Relaxed structures from a DFT study of interstitial H in amorphous Ga2O3

They can include metastable forms and reference structures, such as a clean host or a free molecule. Learned potentials proposed many of the starting structures, and made any amorphous part.

A periodic cell (Ga72HO108, charge +1), relaxed in HSE06:
181
Lattice="12.7443 0 0 0 12.7443 0 0 0 12.7443" pbc="T T T"
O 3.452 11.147 0.224
Ga 7.928 12.069 0.236
O 4.198 3.798 0.466
O 0.948 12.42 0.598
O 10.84 3.922 0.677
O 9.733 7.703 0.692
O 8.919 10.504 0.674
Ga 1.698 10.724 0.661
O 6.251 11.311 0.729
O 1.586 5.274 0.827
Ga 7.984 7.052 0.758
O 7.724 5.287 0.935
O 5.149 6.322 0.882
Ga 11.828 12.35 0.859
O 0.991 2.633 1.044
Ga 8.666 3.667 1.072
Ga 5.891 4.513 1.097
Ga 5.988 9.524 1.106
Ga 2.102 1.149 1.239
O 12.661 7.494 1.286
O 6.87 2.943 1.424
O 8.358 0.541 1.548
Ga 11.999 2.819 1.557
Ga 2.683 3.956 1.601
Ga 4.544 11.805 1.638
O 11.218 1.105 1.703
O 11.535 10.697 1.677
O 7.035 8.252 1.856
Ga 10.952 7.317 1.978
O 3.059 7.671 2.033
Ga 1.473 6.669 2.115
O 1.508 9.919 2.301
O 5.311 0.525 2.371
Ga 6.93 1.414 2.41
O 4.699 10.113 2.434
Ga 9.711 10.399 2.361
O 3.005 2.406 2.467
O 2.814 12.647 2.605
O 9.301 3.095 2.677
Ga 4.494 6.497 2.675
Ga 3.136 9.266 2.949
Ga 9.609 1.158 2.988
O 5.557 4.953 2.967
O 2.899 5.316 2.982
O 10.399 6.11 3.12
O 10.66 8.835 3.091
Ga 12.559 10.099 3.149
O 12.085 3.72 3.2
Ga 4.132 1.432 3.473
Ga 10.343 4.37 3.503
O 8.086 10.09 3.534
O 9.994 11.905 3.581
O 0.121 11.814 3.734
Ga 6.981 8.566 3.797
O 0.802 6.608 3.894
O 5.265 7.754 3.923
O 7.893 1.072 3.958
Ga 1.739 12.663 4.219
O 5.654 2.233 4.265
O 8.266 7.321 4.31
O 10.77 1.648 4.388
Ga 5.628 4.039 4.533
Ga 11.627 0.082 4.65
Ga 12.694 2.773 4.647
Ga 2.086 5.417 4.72
Ga 9.91 8.124 4.681
O 2.928 9.053 4.702
O 12.621 9.342 4.88
Ga 8.895 11.143 4.894
O 0.503 1.093 5.038
O 3.106 1.259 5.01
O 1.633 3.644 5.035
O 9.381 4.519 5.113
Ga 6.783 0.973 5.415
Ga 0.036 7.405 5.397
O 2.564 11.567 5.417
Ga 8.154 5.862 5.492
O 3.2 6.614 5.641
Ga 4.346 8.129 5.598
O 9.899 9.75 5.58
O 5.341 12.408 5.74
O 4.214 4.164 5.76
O 6.618 4.968 5.753
O 10.983 7.11 5.829
O 6.474 9.316 5.825
O 7.83 12.066 6.03
Ga 2.981 2.829 6.141
O 11.897 3.602 6.09
Ga 1.96 9.924 6.112
O 10.984 12.043 6.238
Ga 3.648 0.032 6.433
Ga 11.606 10.216 6.37
O 0.919 5.795 6.459
Ga 6.35 11.048 6.49
Ga 10.14 3.655 6.551
O 5.426 7.13 6.848
O 1.038 8.232 6.796
O 6.938 2.008 6.924
O 8.431 7.094 6.887
Ga 5.04 5.304 7.053
O 3.499 9.289 7.101
O 0.539 10.802 7.136
O 9.77 2.034 7.24
Ga 0.445 4.211 7.226
Ga 6.918 8.093 7.227
O 4.011 1.696 7.311
Ga 2.325 6.815 7.291
Ga 10.777 0.5 7.633
O 1.989 3.301 7.69
Ga 10.206 6.929 7.668
O 9.706 4.972 7.792
O 11.203 9.04 7.787
O 2.851 11.987 8.008
O 8.457 10.442 8.119
H 8.712 11.393 8.094
Ga 8.173 1.518 8.238
O 3.515 5.65 8.168
O 5.716 10.848 8.212
O 12.466 0.786 8.324
Ga 5.455 2.286 8.255
O 5.723 4.146 8.406
Ga 0.051 8.179 8.44
Ga 0.958 12.062 8.422
O 11.881 6.562 8.546
Ga 3.899 10.481 8.453
O 9.313 0.125 8.755
O 12.321 3.851 8.797
O 6.818 8.446 9.047
O 6.441 0.954 9.13
O 1.891 7.365 9.076
Ga 9.967 9.68 9.129
O 9.573 7.78 9.275
Ga 2.599 3.146 9.435
Ga 8.906 4.479 9.367
Ga 7.147 10.225 9.526
O 11.024 11.204 9.53
O 8.171 2.819 9.584
Ga 12.513 2.2 9.724
O 7.581 5.673 9.797
O 0.443 9.327 9.785
Ga 11.859 5.324 9.943
Ga 3.127 6.163 9.935
O 4.232 2.571 10.009
O 1.537 1.778 10.076
Ga 5.974 4.807 10.132
Ga 7.972 7.426 10.102
O 3.546 9.653 10.071
O 1.067 11.861 10.302
Ga 5.668 0.054 10.478
O 2.253 4.636 10.537
Ga 2.026 8.724 10.531
O 3.934 12.218 10.505
O 10.961 1.723 10.608
O 10.21 4.815 10.591
O 4.885 6.201 10.639
O 8.763 9.998 10.588
Ga 10.101 12.698 10.58
Ga 12.28 10.691 10.841
O 6.168 11.044 10.838
Ga 2.362 0.345 10.955
Ga 7.511 2.152 11.3
O 12.508 3.754 11.252
O 12.729 6.444 11.299
O 8.417 0.204 11.41
O 6.222 3.676 11.527
O 2.749 7.297 11.521
Ga 4.444 10.521 11.461
O 11.204 9.148 11.624
Ga 10.65 3.312 11.679
O 5.979 1.185 11.904
Ga 4.592 2.514 11.903
Ga 0.988 4.947 11.897
O 7.832 7.9 11.856
O 11.301 11.978 11.9
O 8.897 2.869 12.205
Ga 4.47 7.2 12.193
Ga 12.517 8.043 12.249
Ga 9.39 9.175 12.156
O 1.073 9.502 12.155
O 3.106 1.28 12.404
O 5.04 8.945 12.38

A periodic cell (Ga72HO108, charge -1), relaxed in r2SCAN:
181
Lattice="12.7443 0 0 0 12.7443 0 0 0 12.7443" pbc="T T T"
O 3.426 11.174 0.242
Ga 7.862 12.145 0.24
O 4.184 3.781 0.473
O 8.841 10.585 0.518
O 10.875 3.913 0.625
O 1.602 5.244 0.744
Ga 1.651 10.776 0.668
O 6.198 11.348 0.717
O 0.868 12.466 0.697
O 7.77 5.385 0.89
O 5.14 6.32 0.861
Ga 8.101 7.161 0.904
Ga 11.733 12.317 0.909
Ga 8.75 3.782 1.05
Ga 5.913 4.537 1.011
O 1.02 2.665 1.113
Ga 5.926 9.557 1.092
O 12.596 7.36 1.186
O 9.63 8.22 1.232
Ga 2.083 1.144 1.28
O 6.921 3.008 1.396
O 8.337 0.579 1.552
Ga 12.013 2.848 1.567
Ga 2.667 3.945 1.608
O 11.211 1.14 1.708
Ga 4.518 11.843 1.65
O 11.395 10.665 1.757
O 6.969 8.31 1.876
Ga 1.445 6.673 2.01
O 3.044 7.682 1.97
Ga 11.016 7.262 2.122
Ga 9.655 9.959 2.108
O 1.453 9.914 2.299
O 5.346 0.556 2.373
Ga 6.954 1.502 2.421
O 4.674 10.135 2.44
O 3.019 2.406 2.502
O 9.313 3.084 2.642
Ga 4.486 6.489 2.648
O 2.844 12.636 2.618
O 10.084 5.913 2.737
O 5.558 4.941 2.925
Ga 3.097 9.267 2.918
Ga 9.636 1.195 3.01
O 2.878 5.338 2.955
O 12.129 3.825 3.182
Ga 12.519 10.12 3.201
O 10.986 8.707 3.319
Ga 4.164 1.439 3.489
Ga 10.345 4.327 3.515
O 8.286 10.063 3.452
O 0.127 11.876 3.698
O 10.105 12.161 3.661
Ga 6.973 8.619 3.817
O 0.804 6.667 3.853
O 5.287 7.708 3.871
O 7.918 1.167 3.975
Ga 1.75 12.674 4.244
O 5.668 2.256 4.284
O 8.326 7.388 4.268
O 10.845 1.841 4.426
Ga 5.641 4.072 4.514
Ga 12.694 2.828 4.647
Ga 11.63 0.176 4.651
Ga 2.118 5.478 4.728
O 3.005 9.094 4.687
Ga 9.91 8.23 4.8
Ga 8.999 11.252 4.784
O 0.54 1.145 5.043
O 3.15 1.244 5.029
O 1.668 3.676 5.013
O 0.059 9.478 4.977
O 9.415 4.555 5.117
Ga 6.808 0.971 5.428
Ga 8.17 5.914 5.441
Ga 0.054 7.417 5.394
O 2.569 11.57 5.448
O 3.292 6.66 5.619
Ga 4.467 8.18 5.56
O 6.402 9.36 5.626
O 9.972 9.881 5.572
O 6.652 5.002 5.722
O 4.257 4.203 5.769
O 11.001 7.088 5.783
O 5.405 12.402 5.824
Ga 1.887 9.907 6.037
O 7.895 12.091 5.962
Ga 3.03 2.847 6.109
O 11.931 3.697 6.107
O 11.067 12.115 6.266
O 1.013 5.849 6.42
Ga 11.666 10.302 6.416
Ga 3.694 0.013 6.478
Ga 10.157 3.635 6.544
Ga 6.498 11.017 6.534
O 8.488 7.134 6.83
O 5.594 7.228 6.816
O 0.997 8.243 6.81
O 6.989 2.043 6.919
Ga 5.097 5.409 7.042
O 3.388 9.12 7.131
Ga 0.529 4.272 7.206
O 0.57 10.814 7.212
O 4.029 1.713 7.329
O 9.79 2.039 7.297
Ga 2.438 7.014 7.289
Ga 7.072 8.261 7.321
Ga 10.784 0.49 7.697
O 2.082 3.377 7.653
Ga 10.18 6.906 7.656
O 11.162 9.029 7.731
O 9.682 4.94 7.805
O 8.094 9.909 7.84
O 2.883 11.959 8.036
Ga 5.508 2.305 8.229
O 3.603 5.808 8.157
O 5.618 10.699 8.156
O 12.492 0.799 8.334
Ga 8.168 1.428 8.252
O 5.747 4.185 8.393
O 11.861 6.534 8.437
Ga 0.03 8.164 8.442
Ga 3.804 10.364 8.438
Ga 0.98 12.074 8.479
O 9.308 0.057 8.761
O 12.463 3.817 8.808
Ga 9.808 9.716 8.912
O 6.404 0.843 9.026
O 1.817 7.341 9.092
O 6.65 8.251 9.235
O 9.55 7.752 9.271
Ga 2.68 3.114 9.378
Ga 8.893 4.387 9.377
Ga 7.003 10.094 9.455
O 8.089 2.755 9.593
O 10.996 11.112 9.554
Ga 12.575 2.134 9.775
Ga 11.854 5.269 9.777
O 0.398 9.326 9.752
O 7.617 5.587 9.925
Ga 3.079 6.188 9.934
O 1.644 1.718 9.965
O 4.319 2.599 10.008
Ga 7.978 7.358 10.15
O 3.441 9.627 10.099
Ga 5.943 4.787 10.156
O 1.02 11.905 10.338
O 8.679 10.105 10.399
Ga 5.688 0.02 10.453
O 2.292 4.582 10.491
O 10.299 4.643 10.511
O 3.935 12.227 10.53
O 10.952 1.609 10.566
Ga 10.073 12.591 10.558
O 4.839 6.163 10.677
Ga 1.88 8.738 10.682
O 6.125 10.992 10.812
Ga 12.268 10.552 10.937
Ga 2.357 0.319 10.972
O 0.022 6.216 11.117
O 12.607 3.402 11.339
O 8.385 0.24 11.398
Ga 7.527 2.137 11.353
Ga 4.378 10.526 11.445
O 2.696 7.292 11.549
O 6.219 3.698 11.601
O 11.119 8.993 11.62
Ga 10.702 3.178 11.664
Ga 0.995 4.752 11.838
O 5.972 1.17 11.888
Ga 4.583 2.503 11.916
O 8.075 7.892 11.913
Ga 9.332 9.34 11.974
O 11.22 11.865 11.951
O 1.002 9.755 12.083
O 8.915 2.907 12.198
Ga 4.42 7.203 12.197
Ga 11.695 7.317 12.192
O 3.073 1.287 12.423
O 5.022 8.945 12.358
H 10.462 6.421 12.5

A periodic cell (Ga72HO108, charge -1), relaxed in HSE06:
181
Lattice="12.7443 0 0 0 12.7443 0 0 0 12.7443" pbc="T T T"
O 3.433 11.178 0.243
Ga 7.871 12.136 0.242
O 4.193 3.787 0.462
O 8.847 10.573 0.511
O 10.868 3.886 0.632
O 1.608 5.236 0.736
Ga 1.657 10.784 0.668
O 6.204 11.339 0.715
O 0.87 12.464 0.718
O 7.757 5.38 0.902
O 5.126 6.324 0.866
Ga 8.096 7.153 0.899
Ga 11.737 12.315 0.921
Ga 8.732 3.77 1.047
Ga 5.903 4.54 1.037
O 1.022 2.659 1.146
Ga 5.918 9.552 1.089
O 12.593 7.336 1.194
O 9.625 8.203 1.238
Ga 2.091 1.146 1.276
O 6.908 3.007 1.403
O 8.33 0.572 1.555
Ga 12.011 2.835 1.576
Ga 2.674 3.942 1.6
O 11.211 1.133 1.721
Ga 4.526 11.838 1.651
O 11.384 10.671 1.777
O 6.969 8.31 1.871
Ga 1.442 6.654 2.017
O 3.028 7.675 1.992
Ga 11.011 7.247 2.121
Ga 9.656 9.938 2.096
O 1.453 9.919 2.296
O 5.348 0.539 2.393
Ga 6.949 1.491 2.413
O 4.663 10.127 2.426
O 3.054 2.404 2.474
O 9.3 3.081 2.64
Ga 4.472 6.491 2.649
O 2.841 12.645 2.623
O 10.084 5.903 2.743
O 5.536 4.941 2.931
Ga 3.09 9.266 2.919
Ga 9.627 1.199 3.021
O 2.862 5.333 2.951
O 12.115 3.816 3.188
Ga 12.52 10.115 3.204
O 10.996 8.692 3.314
O 8.302 10.044 3.447
Ga 4.16 1.434 3.492
Ga 10.334 4.316 3.511
O 0.12 11.863 3.713
O 10.094 12.177 3.674
Ga 6.978 8.604 3.814
O 0.798 6.662 3.862
O 5.286 7.707 3.865
O 7.902 1.175 3.971
Ga 1.743 12.671 4.236
O 5.655 2.257 4.292
O 8.333 7.391 4.286
O 10.839 1.846 4.429
Ga 5.639 4.07 4.517
Ga 11.624 0.181 4.645
Ga 12.691 2.834 4.651
Ga 2.107 5.482 4.73
O 3.021 9.115 4.688
Ga 9.92 8.238 4.794
Ga 8.998 11.241 4.773
O 0.535 1.151 5.004
O 3.144 1.254 5.03
O 1.666 3.684 5.027
O 0.06 9.472 4.979
O 9.427 4.558 5.124
Ga 6.801 0.966 5.424
Ga 8.177 5.909 5.445
Ga 0.053 7.423 5.398
O 2.556 11.583 5.452
O 3.271 6.672 5.613
Ga 4.463 8.173 5.552
O 6.406 9.351 5.618
O 9.988 9.888 5.559
O 6.658 5 5.712
O 4.259 4.214 5.771
O 11.001 7.104 5.792
O 5.398 12.401 5.819
O 7.878 12.07 5.935
Ga 1.894 9.912 6.04
Ga 3.039 2.855 6.111
O 11.941 3.682 6.124
O 11.09 12.123 6.27
O 1.01 5.851 6.432
Ga 11.676 10.308 6.414
Ga 3.69 0.021 6.471
Ga 10.167 3.639 6.548
Ga 6.482 11.009 6.513
O 8.482 7.118 6.838
O 5.593 7.225 6.802
O 0.995 8.245 6.811
O 6.99 2.019 6.924
Ga 5.098 5.41 7.043
O 3.385 9.128 7.128
Ga 0.544 4.267 7.207
O 0.578 10.809 7.221
O 4.041 1.716 7.317
O 9.794 2.044 7.293
Ga 2.431 7.016 7.288
Ga 7.073 8.256 7.312
Ga 10.791 0.503 7.691
O 2.095 3.378 7.656
Ga 10.18 6.906 7.654
O 11.164 9.05 7.733
O 9.698 4.94 7.811
O 8.092 9.899 7.837
O 2.887 11.964 8.029
O 5.618 10.694 8.141
Ga 5.51 2.304 8.229
O 3.608 5.826 8.154
O 12.491 0.797 8.345
Ga 8.178 1.434 8.255
O 5.742 4.184 8.392
O 11.856 6.552 8.446
Ga 0.026 8.178 8.438
Ga 3.805 10.369 8.43
Ga 0.985 12.078 8.477
O 9.325 0.074 8.763
O 12.484 3.829 8.818
Ga 9.798 9.714 8.909
O 6.413 0.865 9.049
O 1.824 7.355 9.089
O 6.652 8.244 9.221
O 9.549 7.755 9.26
Ga 2.675 3.123 9.385
Ga 8.9 4.395 9.379
Ga 6.994 10.085 9.441
O 8.106 2.762 9.587
O 10.973 11.101 9.585
Ga 12.576 2.143 9.782
Ga 11.855 5.278 9.772
O 0.384 9.314 9.77
O 7.623 5.591 9.916
Ga 3.081 6.199 9.928
O 1.64 1.729 9.966
O 4.309 2.6 10.006
Ga 5.951 4.793 10.149
Ga 7.981 7.363 10.139
O 3.436 9.647 10.094
O 1.029 11.911 10.331
O 8.659 10.073 10.392
Ga 5.687 0.023 10.456
O 2.29 4.597 10.484
O 10.308 4.643 10.508
O 3.938 12.236 10.535
O 10.959 1.616 10.575
Ga 10.084 12.6 10.566
O 4.84 6.158 10.675
Ga 1.884 8.749 10.678
O 6.115 10.993 10.791
Ga 12.264 10.551 10.946
Ga 2.362 0.33 10.959
O 0.013 6.213 11.121
Ga 7.526 2.141 11.339
O 12.61 3.403 11.349
O 8.396 0.235 11.405
Ga 4.377 10.531 11.442
O 2.708 7.306 11.535
O 6.223 3.686 11.573
O 11.115 8.988 11.64
Ga 10.702 3.183 11.666
Ga 0.996 4.758 11.831
O 5.976 1.173 11.883
Ga 4.591 2.507 11.906
O 8.088 7.873 11.908
Ga 9.326 9.331 11.964
O 11.238 11.875 11.96
O 1.011 9.77 12.079
O 8.908 2.914 12.191
Ga 4.426 7.201 12.189
Ga 11.699 7.316 12.2
O 3.066 1.295 12.414
O 5.021 8.945 12.353
H 10.467 6.415 12.524

A periodic cell (Ga72HO108, charge -1), relaxed in r2SCAN:
181
Lattice="12.7443 0 0 0 12.7443 0 0 0 12.7443" pbc="T T T"
O 3.464 11.092 0.21
Ga 7.917 12.071 0.264
O 4.178 3.852 0.413
O 0.965 12.418 0.521
O 8.939 10.508 0.642
Ga 1.707 10.709 0.642
O 10.896 3.97 0.694
O 9.785 7.69 0.655
O 6.256 11.295 0.689
O 1.636 5.342 0.81
Ga 8.027 7.073 0.758
Ga 11.839 12.37 0.794
O 7.766 5.306 0.934
O 5.197 6.331 0.872
O 1.075 2.765 0.996
Ga 5.912 4.498 1.024
Ga 8.722 3.701 1.104
Ga 6.002 9.5 1.067
O 12.684 7.514 1.298
Ga 2.063 1.155 1.402
O 6.92 2.946 1.416
O 8.412 0.53 1.572
O 11.248 1.151 1.624
Ga 12.076 2.864 1.576
Ga 2.679 3.948 1.583
Ga 4.568 11.802 1.645
O 11.556 10.74 1.661
O 7.089 8.276 1.846
Ga 10.975 7.32 1.966
O 3.087 7.685 2.019
Ga 1.504 6.686 2.128
O 1.514 9.949 2.311
Ga 9.718 10.422 2.349
O 5.468 0.467 2.413
O 3.179 2.417 2.419
O 4.758 10.079 2.415
Ga 7.009 1.449 2.45
O 3.026 12.559 2.553
O 9.365 3.11 2.699
Ga 4.524 6.48 2.663
H 1.04 1.121 2.919
O 5.583 4.919 2.931
Ga 3.166 9.29 2.933
Ga 9.687 1.141 2.983
O 2.926 5.31 2.986
O 10.686 8.851 3.065
O 12.128 3.722 3.24
O 10.447 6.143 3.171
Ga 12.555 10.116 3.155
Ga 4.199 1.348 3.446
O 8.108 10.122 3.524
Ga 10.389 4.386 3.564
O 10.009 11.923 3.582
Ga 6.985 8.608 3.798
O 0.847 6.594 3.902
O 5.307 7.716 3.883
O 0.076 11.773 3.888
O 7.985 1.153 3.998
Ga 1.652 0.081 4.172
O 5.678 2.218 4.291
O 8.261 7.32 4.292
O 10.855 1.643 4.38
Ga 5.6 4.03 4.514
Ga 9.943 8.054 4.638
Ga 12.683 2.7 4.697
O 3.017 9.102 4.695
Ga 11.646 0.075 4.816
Ga 2.161 5.411 4.754
O 12.667 9.299 4.867
Ga 8.939 11.145 4.92
O 3.103 1.279 4.96
O 1.621 3.631 5.039
O 9.362 4.521 5.138
O 2.504 11.615 5.343
Ga 6.813 0.978 5.414
O 0.458 1.069 5.394
Ga 0.053 7.351 5.406
Ga 8.122 5.882 5.509
O 9.925 9.698 5.528
O 3.28 6.671 5.626
Ga 4.478 8.188 5.587
O 4.185 4.199 5.748
O 6.595 4.962 5.742
O 6.36 9.352 5.718
O 10.999 7.059 5.823
O 5.354 12.422 5.756
Ga 1.924 9.95 6.03
O 7.851 12.091 6.024
Ga 2.97 2.83 6.131
O 11.872 3.686 6.065
O 10.861 11.973 6.289
Ga 3.62 0.017 6.374
Ga 11.601 10.16 6.354
O 1.002 5.818 6.458
Ga 6.396 11.055 6.511
Ga 10.122 3.624 6.583
O 5.575 7.208 6.836
O 0.998 8.249 6.803
O 6.944 2.043 6.917
O 8.447 7.099 6.891
Ga 5.077 5.394 7.028
O 3.401 9.21 7.125
O 0.5 10.808 7.107
Ga 0.45 4.247 7.214
O 3.977 1.687 7.294
O 9.761 1.985 7.266
Ga 2.404 6.975 7.273
Ga 7.057 8.285 7.314
Ga 10.695 0.383 7.73
O 2.001 3.341 7.703
Ga 10.179 6.912 7.688
O 9.664 4.937 7.822
O 11.152 8.982 7.765
O 8.145 9.933 7.894
O 2.818 11.975 7.968
O 3.571 5.775 8.143
Ga 5.437 2.298 8.202
O 5.631 10.813 8.18
O 12.409 0.755 8.344
Ga 8.127 1.497 8.264
O 5.7 4.155 8.385
Ga 0.021 8.149 8.448
Ga 3.829 10.451 8.425
Ga 0.942 12.068 8.397
O 11.862 6.521 8.538
O 9.223 0.117 8.841
O 12.295 3.827 8.77
Ga 9.776 9.698 8.938
O 6.366 0.925 9.073
O 1.843 7.361 9.088
O 6.601 8.329 9.204
O 9.518 7.75 9.305
Ga 8.887 4.444 9.409
O 10.945 11.183 9.403
Ga 2.578 3.125 9.451
Ga 7.049 10.148 9.477
O 8.116 2.794 9.629
Ga 12.486 2.175 9.694
O 0.411 9.33 9.768
O 7.559 5.616 9.87
Ga 3.123 6.163 9.917
O 4.232 2.621 10.034
Ga 11.859 5.295 9.95
O 1.512 1.755 10.085
Ga 5.939 4.74 10.144
Ga 7.899 7.389 10.113
O 3.504 9.645 10.059
O 1.007 11.845 10.289
Ga 5.606 0.062 10.455
O 2.218 4.647 10.504
Ga 1.993 8.711 10.541
O 8.722 10.081 10.499
O 3.862 12.236 10.514
O 10.948 1.729 10.626
O 10.205 4.805 10.613
Ga 10.018 12.709 10.584
O 4.866 6.136 10.664
Ga 12.182 10.687 10.729
O 6.122 11.051 10.794
Ga 2.278 0.319 11.054
O 12.516 3.774 11.239
O 12.71 6.455 11.304
Ga 7.499 2.153 11.384
Ga 4.423 10.509 11.438
O 8.368 0.25 11.459
O 2.749 7.276 11.51
O 6.232 3.684 11.604
O 11.2 9.178 11.617
Ga 10.675 3.312 11.709
O 11.244 11.968 11.845
O 5.931 1.177 11.902
Ga 4.524 2.482 11.937
Ga 0.996 4.966 11.909
O 7.856 7.946 11.863
Ga 9.375 9.206 12.072
O 8.925 2.877 12.243
Ga 4.467 7.178 12.187
O 1.107 9.441 12.17
Ga 12.503 8.056 12.256
O 5.059 8.92 12.336
O 3.058 1.278 12.468

A periodic cell (Ga72HO108, charge -1), relaxed in HSE06:
181
Lattice="12.7443 0 0 0 12.7443 0 0 0 12.7443" pbc="T T T"
O 3.477 11.093 0.208
Ga 7.926 12.065 0.267
O 4.186 3.841 0.413
O 0.97 12.405 0.546
O 8.948 10.504 0.646
Ga 1.722 10.706 0.641
O 10.899 3.931 0.693
O 9.777 7.683 0.656
O 6.266 11.286 0.693
O 1.634 5.334 0.805
Ga 8.026 7.062 0.754
Ga 11.849 12.357 0.806
O 7.747 5.298 0.937
O 5.168 6.325 0.879
O 1.079 2.75 1.014
Ga 8.697 3.686 1.097
Ga 5.896 4.5 1.057
Ga 5.996 9.495 1.066
O 12.671 7.498 1.299
Ga 2.08 1.146 1.387
O 6.904 2.946 1.426
O 8.406 0.532 1.57
O 11.251 1.131 1.634
Ga 12.078 2.838 1.581
Ga 2.676 3.938 1.576
O 11.56 10.733 1.683
Ga 4.575 11.796 1.651
O 7.08 8.264 1.836
Ga 10.962 7.314 1.971
O 3.067 7.678 2.049
Ga 1.49 6.673 2.128
O 1.524 9.953 2.312
O 5.472 0.453 2.431
Ga 7.005 1.441 2.448
O 3.193 2.409 2.401
O 4.749 10.071 2.404
Ga 9.721 10.407 2.353
O 3.035 12.564 2.546
O 9.352 3.098 2.685
Ga 4.503 6.48 2.668
H 1.049 1.134 2.938
O 5.562 4.923 2.944
Ga 3.165 9.287 2.945
Ga 9.679 1.132 2.981
O 2.907 5.301 2.983
O 10.43 6.111 3.138
O 10.656 8.834 3.065
O 12.116 3.7 3.241
Ga 12.576 10.134 3.161
Ga 4.197 1.346 3.444
Ga 10.378 4.368 3.548
O 8.1 10.099 3.524
O 9.991 11.911 3.575
Ga 6.984 8.586 3.786
O 0.836 6.596 3.904
O 5.299 7.719 3.88
O 0.078 11.784 3.898
O 7.972 1.147 3.995
Ga 1.649 0.099 4.178
O 5.671 2.219 4.294
O 8.264 7.319 4.303
O 10.843 1.635 4.374
Ga 5.604 4.028 4.522
Ga 12.688 2.709 4.7
Ga 2.145 5.423 4.75
Ga 9.93 8.083 4.653
O 3.034 9.129 4.71
Ga 11.648 0.085 4.817
O 12.638 9.301 4.857
Ga 8.919 11.139 4.902
O 3.105 1.293 4.961
O 1.622 3.646 5.055
O 9.371 4.519 5.134
O 2.499 11.636 5.349
Ga 6.805 0.972 5.413
O 0.452 1.082 5.392
Ga 0.046 7.37 5.402
Ga 8.131 5.877 5.508
O 9.921 9.72 5.534
O 3.26 6.683 5.619
Ga 4.478 8.186 5.59
O 6.606 4.958 5.739
O 6.353 9.346 5.732
O 4.194 4.209 5.753
O 10.994 7.078 5.819
O 5.35 12.42 5.763
O 7.837 12.076 6.009
Ga 2.981 2.843 6.133
O 11.879 3.678 6.074
Ga 1.952 9.971 6.055
O 10.884 11.985 6.294
Ga 3.622 0.03 6.374
Ga 11.606 10.172 6.353
O 0.991 5.826 6.462
Ga 6.386 11.049 6.512
Ga 10.129 3.631 6.578
O 5.573 7.199 6.827
O 0.998 8.258 6.796
O 6.94 2.02 6.924
O 8.448 7.096 6.887
Ga 5.082 5.391 7.032
O 3.408 9.233 7.134
O 0.511 10.807 7.112
Ga 0.461 4.245 7.21
O 3.984 1.694 7.288
O 9.761 1.996 7.257
Ga 2.39 6.967 7.267
Ga 7.057 8.28 7.308
Ga 10.699 0.406 7.718
O 2.012 3.35 7.703
Ga 10.182 6.912 7.683
O 9.674 4.94 7.818
O 11.157 9.002 7.764
O 8.14 9.928 7.902
O 2.818 11.983 7.964
O 3.574 5.79 8.136
Ga 5.437 2.295 8.211
O 5.635 10.821 8.186
Ga 8.134 1.503 8.263
O 12.406 0.755 8.352
O 5.693 4.153 8.387
Ga 0.02 8.163 8.443
Ga 3.833 10.469 8.436
Ga 0.942 12.073 8.396
O 11.86 6.537 8.545
O 9.244 0.14 8.842
O 12.315 3.837 8.773
Ga 9.77 9.696 8.938
O 6.377 0.944 9.098
O 1.849 7.373 9.08
O 6.606 8.32 9.193
O 9.52 7.75 9.29
Ga 8.896 4.451 9.404
O 10.924 11.175 9.433
Ga 2.574 3.134 9.453
Ga 7.046 10.135 9.477
O 8.131 2.801 9.618
Ga 12.487 2.185 9.693
O 0.403 9.322 9.784
Ga 11.864 5.303 9.948
O 7.568 5.619 9.862
Ga 3.128 6.173 9.907
O 4.22 2.61 10.027
O 1.509 1.764 10.077
Ga 5.95 4.748 10.137
Ga 7.908 7.392 10.105
O 3.495 9.661 10.064
O 1.011 11.85 10.283
Ga 5.613 0.057 10.458
O 2.225 4.659 10.497
Ga 1.993 8.713 10.539
O 8.71 10.045 10.501
O 3.871 12.235 10.506
O 10.961 1.736 10.635
O 10.214 4.801 10.604
Ga 10.033 12.714 10.589
O 4.869 6.133 10.659
Ga 12.177 10.686 10.734
O 6.119 11.045 10.79
Ga 2.292 0.328 11.024
O 12.519 3.794 11.236
O 12.716 6.467 11.301
Ga 7.498 2.153 11.362
Ga 4.427 10.505 11.439
O 8.384 0.242 11.464
O 2.762 7.28 11.494
O 6.226 3.665 11.571
O 11.203 9.182 11.639
Ga 10.675 3.315 11.707
O 5.937 1.175 11.897
Ga 4.535 2.483 11.925
Ga 1.002 4.984 11.897
O 7.866 7.923 11.858
O 11.264 11.975 11.851
Ga 9.375 9.196 12.077
O 8.913 2.888 12.229
Ga 4.474 7.172 12.179
O 1.119 9.432 12.179
Ga 12.507 8.059 12.263
O 5.061 8.914 12.336
O 3.055 1.278 12.448
